Relaxed point defects in AgIn4GaSe8 (P-42m)

Each is one defect in a periodic cell, named by the atoms that it adds and removes. Nearby atoms may have rearranged, and its site needn't be the most stable one. Unless it was free, the lattice is the bulk crystal's, which may come from another functional.

Ga in place of one Se atom (Ag4Ga5In16Se31, charge +2, atomic moments summing to 0.7 μB), loosely relaxed in r2SCAN+rVV10:
56
Lattice="-11.5876 0 0 0 -11.5876 0 -5.7938 -5.7938 11.5424" pbc="T T T"
Ga -3.213 -3.314 -0.001
Ag -11.584 -11.559 0.153
Se -4.333 -7.171 1.23
Se -7.172 -4.283 1.197
Se -7.429 -10.007 1.281
Se -10.018 -7.409 1.338
Se -9.956 -1.63 1.346
Se -1.656 -9.935 1.35
Se -4.343 -1.464 1.387
Se -1.41 -4.376 1.455
In -5.816 -8.664 2.75
In -8.595 -5.823 2.755
In -8.672 -11.585 2.874
In -2.836 -11.545 2.939
In -11.603 -8.678 2.903
In -2.973 -5.873 2.938
In -5.852 -2.957 2.929
In -11.501 -2.838 2.974
Se -4.504 -10.195 4.501
Se -7.185 -7.227 4.534
Se -10.084 -4.445 4.516
Se -13.011 -13.02 4.6
Se -7.165 -12.99 4.586
Se -10.219 -10.232 4.55
Se -13.05 -7.214 4.609
Se -4.421 -4.414 4.598
Ga -8.716 -8.71 5.72
Ga -3.001 -8.727 5.768
Ga -8.66 -2.926 5.794
Ga -2.929 -2.929 5.825
Se -13.067 -10.268 6.845
Se -10.25 -13.034 6.898
Se -4.425 -13 6.995
Se -10.259 -7.316 6.987
Se -4.521 -7.238 6.968
Se -7.2 -4.474 6.99
Se -13.002 -4.436 6.983
Se -7.396 -10.271 7.075
In -11.591 -14.511 8.627
In -14.472 -11.612 8.627
In -5.83 -8.847 8.629
In -14.5 -5.906 8.64
In -8.816 -5.841 8.605
In -5.896 -14.47 8.681
In -11.492 -9.054 8.666
In -9.103 -11.458 8.789
Se -15.838 -15.852 10.132
Se -7.615 -13.17 10.13
Se -13.171 -7.612 10.072
Se -10.049 -15.859 10.182
Se -12.775 -12.806 10.183
Se -15.819 -10.073 10.187
Se -7.436 -7.452 10.23
Ag -10.924 -10.885 10.926
Ag -5.8 -11.804 11.322
Ag -11.821 -5.814 11.316

Ga in place of one Se atom (Ag4Ga5In16Se31, charge -2, atomic moments summing to 0.6 μB), loosely relaxed in r2SCAN+rVV10:
56
Lattice="-11.5876 0 0 0 -11.5876 0 -5.7938 -5.7938 11.5424" pbc="T T T"
Ag -5.778 -11.556 0.016
Ag -5.802 -5.812 0.003
Ag -11.571 -5.826 0.076
Ag -11.557 -11.562 0.195
Se -1.689 -9.912 1.259
Se -9.915 -1.686 1.273
Se -7.418 -10.09 1.428
Se -4.272 -7.394 1.431
Se -7.396 -4.259 1.403
Se -1.634 -4.221 1.359
Se -4.22 -1.625 1.359
Se -10.064 -7.436 1.452
In -2.905 -11.543 2.793
In -11.554 -2.9 2.797
In -5.904 -8.706 2.935
In -8.701 -5.879 2.928
In -2.916 -5.814 2.918
In -5.81 -2.921 2.901
In -8.917 -11.58 3.027
In -11.574 -8.945 3.036
Se -12.963 -12.957 4.49
Se -7.13 -13.007 4.559
Se -4.368 -10.187 4.564
Se -12.998 -7.144 4.569
Se -10.188 -4.365 4.564
Se -4.389 -4.386 4.598
Se -7.221 -7.21 4.654
Ga -10.415 -10.457 4.819
Ga -14.451 -14.451 5.716
Ga -8.658 -14.447 5.714
Ga -8.859 -8.819 5.747
Ga -2.881 -8.642 5.721
Se -10.175 -12.883 6.867
Se -4.354 -12.932 6.903
Se -12.939 -10.146 6.922
Se -12.944 -4.35 6.913
Se -7.093 -10.136 6.994
Se -4.387 -7.179 6.954
Se -10.167 -7.059 7.015
Se -7.2 -4.371 6.954
In -11.509 -14.437 8.605
In -5.753 -14.445 8.579
In -14.435 -11.558 8.617
In -8.615 -11.53 8.583
In -11.536 -8.609 8.607
In -14.446 -5.753 8.587
In -5.74 -8.683 8.685
In -8.664 -5.75 8.702
Se -15.833 -15.831 10.112
Se -13.158 -13.183 10.122
Se -7.338 -13.143 10.107
Se -10.027 -10.035 10.118
Se -13.152 -7.339 10.129
Se -9.978 -15.738 10.209
Se -15.767 -10.051 10.19
Se -7.303 -7.327 10.186

Ga in place of one Ag atom (Ag3Ga5In16Se32, charge +2), relaxed in r2SCAN+rVV10:
56
Lattice="-11.5876 0 0 0 -11.5876 0 -5.7938 -5.7938 11.5424" pbc="T T T"
Ag -5.793 -11.587 0.033
Ag -11.585 -5.795 0.032
Ag -5.79 -5.795 0.034
Se -1.48 -10.106 1.291
Se -7.388 -9.964 1.337
Se -1.62 -4.198 1.337
Se -10.119 -1.466 1.296
Se -9.974 -7.385 1.352
Se -4.169 -7.417 1.363
Se -7.421 -4.169 1.352
Se -4.202 -1.612 1.351
In -2.924 -11.653 2.906
In -8.659 -11.512 2.9
In -11.521 -8.665 2.907
In -5.795 -8.676 2.886
In -8.679 -5.789 2.888
In -2.907 -5.793 2.886
In -11.663 -2.923 2.901
In -5.798 -2.911 2.885
Se -12.976 -12.98 4.611
Se -7.21 -12.97 4.552
Se -10.194 -10.2 4.61
Se -4.374 -10.2 4.554
Se -12.97 -7.211 4.556
Se -7.175 -7.175 4.586
Se -10.204 -4.372 4.554
Se -4.405 -4.409 4.585
Ga -8.711 -14.46 5.76
Ga -14.468 -8.703 5.766
Ga -8.674 -8.671 5.777
Ga -2.914 -2.91 5.782
Se -10.209 -12.963 6.948
Se -4.406 -7.175 6.927
Se -7.184 -4.399 6.921
Se -4.413 -12.995 6.978
Se -12.968 -10.201 6.951
Se -7.177 -10.167 6.984
Se -10.175 -7.171 6.975
Se -13.003 -4.409 6.985
In -11.582 -14.472 8.649
In -5.86 -14.457 8.625
In -8.697 -11.589 8.65
In -11.578 -8.705 8.649
In -5.71 -8.724 8.631
In -14.447 -5.871 8.634
In -8.711 -5.725 8.625
In -14.462 -11.593 8.651
Se -15.909 -15.919 10.228
Se -10.01 -15.795 10.185
Se -13.18 -13.193 10.179
Se -7.379 -13.163 10.186
Se -15.777 -10.024 10.192
Se -9.981 -9.993 10.177
Se -13.15 -7.396 10.193
Se -7.253 -7.266 10.226
Ga -5.797 -5.79 11.536

In in place of one Se atom (Ag4Ga4In17Se31, charge +1), relaxed in r2SCAN+rVV10:
56
Lattice="-11.5876 0 0 0 -11.5876 0 -5.7938 -5.7938 11.5424" pbc="T T T"
Ag -11.582 -11.603 0.056
Ag -5.766 -5.794 0.174
Se -7.396 -9.957 1.333
Se -1.631 -10.018 1.328
Se -4.155 -7.426 1.349
Se -1.573 -4.277 1.321
Se -7.421 -4.198 1.349
Se -9.985 -1.63 1.329
Se -4.334 -1.596 1.298
Se -10.011 -7.373 1.389
In -8.698 -11.572 2.838
In -2.878 -11.632 2.855
In -11.595 -8.728 2.872
In -5.802 -8.712 2.898
In -8.711 -5.811 2.935
In -2.898 -5.838 2.912
In -11.585 -2.867 2.879
In -5.855 -2.934 2.927
Se -12.977 -12.976 4.569
Se -7.177 -12.934 4.557
Se -10.232 -10.259 4.551
Se -4.388 -10.236 4.56
Se -12.966 -7.211 4.57
Se -7.216 -7.242 4.606
Se -4.386 -4.401 4.563
Se -10.185 -4.333 4.594
Ga -14.478 -14.477 5.764
Ga -8.699 -14.386 5.802
Ga -8.751 -8.751 5.777
Ga -14.444 -8.738 5.777
Se -4.39 -12.961 6.915
Se -10.27 -7.226 6.907
Se -4.436 -7.212 6.855
Se -12.969 -4.399 6.913
Se -7.185 -4.398 6.856
Se -7.292 -10.282 7.003
Se -12.903 -10.11 7.049
Se -10.109 -12.88 7.092
In -5.772 -8.781 8.506
In -14.528 -5.793 8.544
In -8.764 -5.775 8.467
In -11.56 -14.478 8.593
In -5.758 -14.525 8.557
In -14.452 -11.56 8.59
In -11.566 -8.575 8.961
In -8.596 -11.609 9.061
Se -7.401 -7.394 10.048
Se -15.833 -15.859 10.106
Se -10.039 -15.887 10.108
Se -13.053 -13.064 10.127
Se -15.863 -10.063 10.124
Se -7.31 -13.475 10.249
Se -13.439 -7.342 10.207
In -9.343 -9.319 10.679
Ag -5.813 -11.709 11.426
Ag -11.738 -5.789 11.408

In in place of one Se atom (Ag4Ga4In17Se31, charge +3), relaxed in r2SCAN+rVV10:
56
Lattice="-11.5876 0 0 0 -11.5876 0 -5.7938 -5.7938 11.5424" pbc="T T T"
Ag -11.512 -11.503 0.151
Se -4.338 -7.167 1.212
Se -7.161 -4.313 1.201
Se -7.436 -9.967 1.3
Se -1.645 -9.939 1.346
Se -9.95 -1.638 1.333
Se -9.979 -7.431 1.358
Se -1.391 -4.437 1.419
Se -4.423 -1.409 1.411
In -5.824 -8.639 2.779
In -8.598 -5.824 2.785
In -8.68 -11.579 2.862
In -2.838 -11.53 2.939
In -11.593 -8.682 2.903
In -2.972 -5.89 2.94
In -5.879 -2.964 2.947
In -11.52 -2.835 2.941
Se -4.485 -10.18 4.519
Se -10.103 -4.423 4.514
Se -13.011 -13.019 4.585
Se -7.173 -12.968 4.587
Se -10.237 -10.257 4.555
Se -13.021 -7.206 4.608
Se -7.213 -7.242 4.588
Se -4.415 -4.417 4.586
Ga -8.741 -8.759 5.744
Ga -2.957 -8.719 5.77
Ga -8.679 -2.898 5.771
Ga -2.928 -2.928 5.807
Se -10.261 -13.009 6.924
Se -13.026 -10.27 6.897
Se -4.493 -7.235 6.949
Se -7.211 -4.456 6.948
Se -4.429 -12.99 6.963
Se -12.996 -4.439 6.96
Se -7.399 -10.306 7.109
Se -10.271 -7.37 7.065
In -11.61 -14.526 8.617
In -5.86 -14.499 8.642
In -14.503 -11.627 8.625
In -5.796 -8.847 8.594
In -14.516 -5.87 8.623
In -8.811 -5.794 8.578
In -11.663 -8.921 8.749
In -8.961 -11.653 8.825
Se -15.783 -15.795 10.132
Se -10.059 -15.851 10.178
Se -7.545 -13.311 10.214
Se -12.803 -12.824 10.184
Se -15.825 -10.079 10.187
Se -13.301 -7.556 10.182
Se -7.336 -7.348 10.167
Ag -10.995 -10.967 10.827
Ag -5.733 -11.873 11.3
Ag -11.852 -5.763 11.306
In -9.032 -9.049 11.421

In in place of one Se atom (Ag4Ga4In17Se31, charge -1), relaxed in r2SCAN+rVV10:
56
Lattice="-11.5876 0 0 0 -11.5876 0 -5.7938 -5.7938 11.5424" pbc="T T T"
Ag -5.848 -5.817 0.36
Se -7.399 -9.996 1.337
Se -9.999 -7.355 1.325
Se -4.13 -7.444 1.344
Se -1.591 -9.991 1.363
Se -1.507 -4.248 1.415
Se -7.467 -4.102 1.381
Se -10.01 -1.578 1.375
Se -4.291 -1.411 1.474
In -8.685 -11.577 2.888
In -11.563 -8.675 2.866
In -5.779 -8.734 2.862
In -8.719 -5.791 2.887
In -2.887 -5.827 2.909
In -5.822 -2.872 2.936
In -2.823 -11.526 2.994
In -11.531 -2.889 2.965
Se -7.126 -7.149 4.501
Se -12.956 -12.983 4.628
Se -7.206 -12.986 4.604
Se -10.166 -10.154 4.557
Se -4.379 -10.149 4.606
Se -12.955 -7.173 4.579
Se -10.199 -4.476 4.622
Se -4.388 -4.398 4.557
Ga -8.627 -8.632 5.724
Ga -14.477 -14.487 5.791
Ga -14.477 -8.647 5.808
Ga -8.686 -2.944 5.801
Se -10.159 -13 6.879
Se -7.207 -10.209 6.852
Se -12.975 -10.146 6.902
Se -10.188 -7.184 6.857
Se -4.427 -7.139 6.94
Se -7.14 -4.44 6.936
Se -4.398 -13.004 6.954
Se -13.009 -4.402 6.987
In -5.822 -8.761 8.519
In -8.738 -5.816 8.544
In -11.515 -14.453 8.566
In -14.457 -11.521 8.552
In -5.815 -14.484 8.682
In -14.483 -5.835 8.714
In -8.961 -11.287 8.782
In -11.259 -8.933 8.762
Se -7.423 -13.111 10.019
Se -13.101 -7.448 10.042
Se -9.99 -15.821 10.115
Se -12.987 -12.982 10.081
Se -15.822 -10 10.099
Se -7.493 -7.51 10.086
Se -15.874 -15.874 10.186
In -9.686 -9.625 11.178
Ag -5.815 -11.647 11.421
Ag -11.679 -5.782 11.407
Ag -5.91 -5.903 11.539

In in place of one Se atom (Ag4Ga4In17Se31, charge -3), relaxed in r2SCAN+rVV10:
56
Lattice="-11.5876 0 0 0 -11.5876 0 -5.7938 -5.7938 11.5424" pbc="T T T"
Ag -5.618 -5.719 0.488
Se -4.234 -7.857 0.922
Se -7.544 -10.152 1.245
Se -10.082 -1.76 1.319
Se -1.471 -10.035 1.419
Se -9.974 -7.335 1.417
Se -1.567 -4.385 1.427
Se -7.347 -4.093 1.498
Se -4.314 -1.39 1.576
In -5.832 -8.866 2.634
In -3.44 -5.909 2.699
In -8.842 -11.688 2.824
In -11.643 -3.005 2.934
In -2.773 -11.516 3.038
In -11.586 -8.595 2.985
In -8.655 -5.779 2.954
In -5.761 -2.863 3.136
Se -7 -7.248 4.404
Se -4.429 -10.135 4.524
Se -13.148 -7.076 4.451
Se -12.87 -12.971 4.639
Se -7.288 -12.923 4.614
Se -10.151 -10.19 4.551
Se -10.186 -4.456 4.641
Se -4.349 -4.264 4.798
Ga -8.528 -8.7 5.666
Ga -2.938 -8.591 5.713
Ga -8.69 -14.502 5.839
Ga -14.429 -14.367 5.922
Se -10.156 -7.283 6.673
Se -13.038 -10.111 6.787
Se -7.146 -10.238 6.909
Se -7.132 -4.441 6.888
Se -10.135 -12.997 6.993
Se -4.435 -7.131 6.977
Se -4.364 -12.873 7.053
Se -12.95 -4.318 7.102
In -8.97 -5.699 8.452
In -5.751 -14.533 8.601
In -14.489 -11.311 8.594
In -11.114 -9.079 8.564
In -5.879 -8.7 8.58
In -11.55 -14.36 8.732
In -14.406 -5.904 8.73
In -8.876 -11.318 8.899
Se -12.886 -7.532 9.907
Se -7.288 -13.18 10.042
Se -7.629 -7.439 10.03
Se -12.934 -12.694 10.114
Se -15.879 -15.957 10.154
Se -15.851 -9.843 10.209
Se -9.987 -15.706 10.277
In -9.583 -9.455 11.191
Ag -5.747 -11.63 11.437
Ag -11.65 -5.812 11.372
Ag -5.926 -5.998 11.51

In in place of one Se atom (Ag4Ga4In17Se31, charge +2, atomic moments summing to 0.6 μB), relaxed in r2SCAN+rVV10:
56
Lattice="-11.5876 0 0 0 -11.5876 0 -5.7938 -5.7938 11.5424" pbc="T T T"
Ag -11.521 -11.499 0.155
Se -7.191 -4.321 1.213
Se -7.431 -9.979 1.297
Se -4.37 -7.178 1.25
Se -9.958 -1.633 1.34
Se -1.658 -9.95 1.355
Se -9.99 -7.425 1.376
Se -4.37 -1.484 1.351
Se -1.364 -4.435 1.472
In -5.83 -8.663 2.793
In -8.607 -5.828 2.814
In -8.682 -11.572 2.861
In -2.857 -11.564 2.92
In -11.602 -8.692 2.909
In -2.972 -5.895 2.936
In -5.87 -2.961 2.917
In -11.507 -2.829 2.965
Se -4.499 -10.211 4.514
Se -10.093 -4.403 4.545
Se -13.007 -13.002 4.593
Se -7.165 -12.969 4.568
Se -10.238 -10.26 4.56
Se -7.222 -7.259 4.595
Se -13.041 -7.222 4.605
Se -4.411 -4.404 4.575
Ga -8.662 -14.464 5.797
Ga -8.768 -8.741 5.772
Ga -2.987 -8.734 5.759
Ga -2.922 -2.919 5.799
Se -13.052 -10.231 6.876
Se -4.514 -7.223 6.923
Se -7.196 -4.454 6.94
Se -12.997 -4.433 6.947
Se -10.197 -12.977 6.99
Se -4.428 -12.995 6.961
Se -10.304 -7.315 7.004
Se -7.428 -10.3 7.134
In -8.821 -5.811 8.536
In -11.599 -14.523 8.604
In -5.847 -14.51 8.639
In -14.481 -11.61 8.594
In -5.8 -8.835 8.573
In -14.537 -5.854 8.604
In -11.658 -8.913 8.799
In -8.924 -11.614 8.97
Se -15.792 -15.798 10.129
Se -7.343 -7.345 10.144
Se -10.041 -15.855 10.152
Se -7.479 -13.342 10.24
Se -12.826 -12.854 10.166
Se -15.816 -10.068 10.156
Se -13.34 -7.478 10.164
Ag -11.04 -10.986 10.829
Ag -5.725 -11.819 11.317
In -8.975 -9.177 11.321
Ag -11.816 -5.763 11.309

In in place of one Se atom (Ag4Ga4In17Se31, charge -2, atomic moments summing to 0.6 μB), relaxed in r2SCAN+rVV10:
56
Lattice="-11.5876 0 0 0 -11.5876 0 -5.7938 -5.7938 11.5424" pbc="T T T"
Ag -0.096 -0.155 0.015
Ag -5.659 -5.725 0.535
Se -4.125 -7.644 1.169
Se -7.473 -10.057 1.286
Se -10.018 -1.691 1.333
Se -1.535 -10.025 1.404
Se -9.996 -7.339 1.36
Se -1.523 -4.285 1.384
Se -7.414 -4.097 1.409
Se -4.311 -1.378 1.531
In -5.806 -8.801 2.747
In -3.064 -5.865 2.778
In -8.773 -11.62 2.856
In -11.573 -8.632 2.921
In -8.688 -5.782 2.906
In -11.571 -2.943 2.941
In -2.799 -11.525 3.042
In -5.816 -2.849 3.017
Se -7.072 -7.194 4.449
Se -13.047 -7.118 4.53
Se -12.925 -13.011 4.637
Se -7.247 -12.951 4.619
Se -10.169 -10.152 4.569
Se -4.42 -10.144 4.577
Se -10.187 -4.466 4.625
Se -4.388 -4.379 4.6
Ga -8.591 -8.647 5.71
Ga -14.475 -14.486 5.837
Ga -2.934 -8.614 5.759
Ga -8.688 -2.928 5.824
Se -13.026 -10.137 6.81
Se -10.181 -7.199 6.786
Se -10.153 -13.004 6.929
Se -7.204 -10.218 6.898
Se -7.143 -4.449 6.921
Se -4.38 -12.983 6.998
Se -4.447 -7.134 6.964
Se -12.986 -4.39 7.044
In -8.83 -5.767 8.523
In -11.563 -14.403 8.635
In -14.491 -11.423 8.568
In -11.202 -9.032 8.619
In -5.863 -8.736 8.557
In -5.78 -14.526 8.656
In -14.449 -5.893 8.733
In -8.945 -11.33 8.868
Se -7.36 -13.175 10.045
Se -12.982 -7.512 9.969
Se -12.89 -12.758 10.089
Se -7.557 -7.463 10.085
Se -15.86 -15.921 10.183
Se -10.014 -15.769 10.171
Se -15.838 -9.907 10.161
In -9.651 -9.471 11.146
Ag -5.782 -11.641 11.399
Ag -11.684 -5.792 11.386

In in place of one Ag atom (Ag3Ga4In17Se32, charge +2), loosely relaxed in r2SCAN+rVV10:
56
Lattice="-11.5876 0 0 0 -11.5876 0 -5.7938 -5.7938 11.5424" pbc="T T T"
In -11.587 -11.587 0.01
Ag -5.794 -11.587 0.034
Ag -11.585 -5.796 0.032
Ag -5.792 -5.796 0.035
Se -7.394 -9.976 1.35
Se -1.61 -4.194 1.349
Se -1.574 -10.013 1.372
Se -9.984 -7.389 1.364
Se -4.18 -7.406 1.37
Se -7.41 -4.179 1.357
Se -10.021 -1.564 1.383
Se -4.198 -1.602 1.363
In -2.95 -11.64 2.943
In -8.635 -11.524 2.941
In -5.803 -8.673 2.89
In -11.534 -8.639 2.944
In -8.676 -5.794 2.891
In -2.911 -5.786 2.89
In -11.652 -2.95 2.941
In -5.793 -2.913 2.888
Se -12.969 -12.97 4.611
Se -7.181 -12.982 4.58
Se -10.202 -10.205 4.61
Se -4.404 -10.188 4.581
Se -12.982 -7.183 4.582
Se -7.181 -7.181 4.593
Se -10.19 -4.4 4.582
Se -4.402 -4.403 4.591
Ga -8.699 -14.47 5.766
Ga -14.476 -8.695 5.768
Ga -8.684 -8.68 5.774
Ga -2.904 -2.9 5.777
Se -10.202 -12.967 6.941
Se -12.973 -10.196 6.944
Se -4.413 -7.169 6.922
Se -7.175 -4.407 6.919
Se -4.4 -12.968 6.953
Se -7.189 -10.195 6.955
Se -10.202 -7.183 6.95
Se -12.975 -4.394 6.956
In -11.575 -14.469 8.645
In -5.851 -14.433 8.588
In -14.457 -11.59 8.647
In -8.702 -11.591 8.646
In -11.583 -8.708 8.646
In -5.72 -8.748 8.59
In -14.423 -5.859 8.592
In -8.734 -5.735 8.587
Se -15.827 -15.836 10.142
Se -7.334 -7.348 10.14
Se -10.007 -15.806 10.173
Se -13.169 -13.186 10.173
Se -7.37 -13.165 10.173
Se -15.788 -10.022 10.177
Se -9.993 -10.003 10.173
Se -13.155 -7.383 10.177

One interstitial Ag atom (Ag9Ga8In32Se64, charge +1), relaxed in r2SCAN+rVV10:
113
Lattice="0 11.5876 -11.5424 11.5876 0 -11.5424 -11.5876 0 -11.5424" pbc="T T T"
In -0.009 8.668 -31.702
In 2.873 11.535 -31.671
In -2.918 11.582 -31.702
Se -1.388 10.199 -30.027
Se -1.387 7.182 -27.696
Se -4.41 10.204 -27.697
Se 1.396 10.207 -27.699
In -0.007 8.712 -26.019
In -2.873 11.578 -26.019
Se -1.62 4.204 -24.49
Se -4.217 7.37 -24.478
Se 1.595 7.413 -24.491
Se -7.386 9.967 -24.49
Se -1.575 10.01 -24.478
Se 4.231 10.022 -24.473
Ag -0.151 5.948 -23.247
Ag -5.631 11.424 -23.25
Ag -5.792 5.797 -23.058
Ag -0.003 11.586 -23.058
Ag 5.939 5.94 -22.843
Ag 11.446 11.446 -22.848
Se -1.645 1.619 -21.689
Se -4.201 4.207 -21.699
Se -7.385 7.39 -21.701
Se -1.635 7.429 -21.692
Se 4.174 7.439 -21.688
Se -9.972 9.946 -21.683
Se -4.155 9.95 -21.686
Se 1.589 9.996 -21.699
Se 7.396 9.987 -21.697
Se 1.362 4.432 -21.621
In -5.796 2.899 -20.184
In -8.687 5.792 -20.182
In -2.903 5.802 -20.178
In 8.713 5.803 -20.158
In -5.787 8.681 -20.177
In -0.007 8.698 -20.178
In 5.8 8.712 -20.16
In -2.887 11.581 -20.176
In -0.054 2.874 -20.136
In 5.847 2.921 -20.13
In 2.92 5.847 -20.134
Se -4.411 1.401 -18.481
Se 1.395 1.399 -18.494
Se -7.18 4.406 -18.483
Se -1.399 4.419 -18.472
Se 4.396 4.398 -18.494
Se -10.187 7.177 -18.481
Se -4.403 7.183 -18.48
Se 1.375 7.194 -18.471
Se 7.181 7.183 -18.485
Se -7.167 10.185 -18.47
Se -1.387 10.197 -18.479
Se 4.394 10.205 -18.481
Ga -2.899 2.905 -17.314
Ga 2.895 2.9 -17.29
Ga -8.685 8.689 -17.312
Ga -2.896 8.69 -17.311
Ga 2.89 8.694 -17.313
Ga 8.689 8.692 -17.316
Se -1.382 1.401 -16.154
Se -4.397 4.42 -16.158
Se 1.383 4.411 -16.151
Se 7.174 4.397 -16.156
Se -7.167 7.192 -16.157
Se 4.394 7.178 -16.154
Se 1.373 10.192 -16.158
Se -7.188 1.395 -16.14
Se 4.406 1.389 -16.149
Se -10.194 4.4 -16.143
Se -1.387 7.183 -16.145
Se -4.404 10.198 -16.145
In 2.899 0 -14.45
In -5.743 2.872 -14.494
In 11.54 2.922 -14.494
In -8.714 5.84 -14.497
In 8.669 5.803 -14.477
In 5.803 8.669 -14.475
In 2.921 11.54 -14.494
In 0.004 2.898 -14.448
In 5.794 2.896 -14.449
In -2.888 5.798 -14.449
In 2.896 5.791 -14.449
In -5.786 8.696 -14.447
In -0.004 8.683 -14.447
In -2.902 11.58 -14.448
Se -10.232 1.357 -13.006
Se -7.144 4.443 -13.007
Se -4.171 1.59 -12.947
Se 1.575 1.572 -12.93
Se 7.361 1.564 -12.93
Se -1.564 4.228 -12.929
Se 4.222 4.22 -12.93
Se -4.191 7.392 -12.933
Se 1.566 7.358 -12.928
Se -1.598 9.987 -12.933
Ag 5.795 0 -11.488
Ag -8.677 2.892 -11.545
Ag -0.002 5.796 -11.487
Se -1.596 1.591 -10.159
Se 4.191 1.603 -10.161
Se 1.6 4.195 -10.157
Se -1.605 7.399 -10.158
Se -7.147 1.353 -10.073
Se -4.151 4.178 -10.14
In 2.896 0.004 -8.641
In 0.002 2.894 -8.64
Se -4.391 1.375 -6.927
Se 1.388 1.388 -6.941
Se -1.382 4.394 -6.938
Ga -2.895 2.892 -5.769
Ga 2.897 2.897 -5.795
Se -1.397 1.376 -4.614
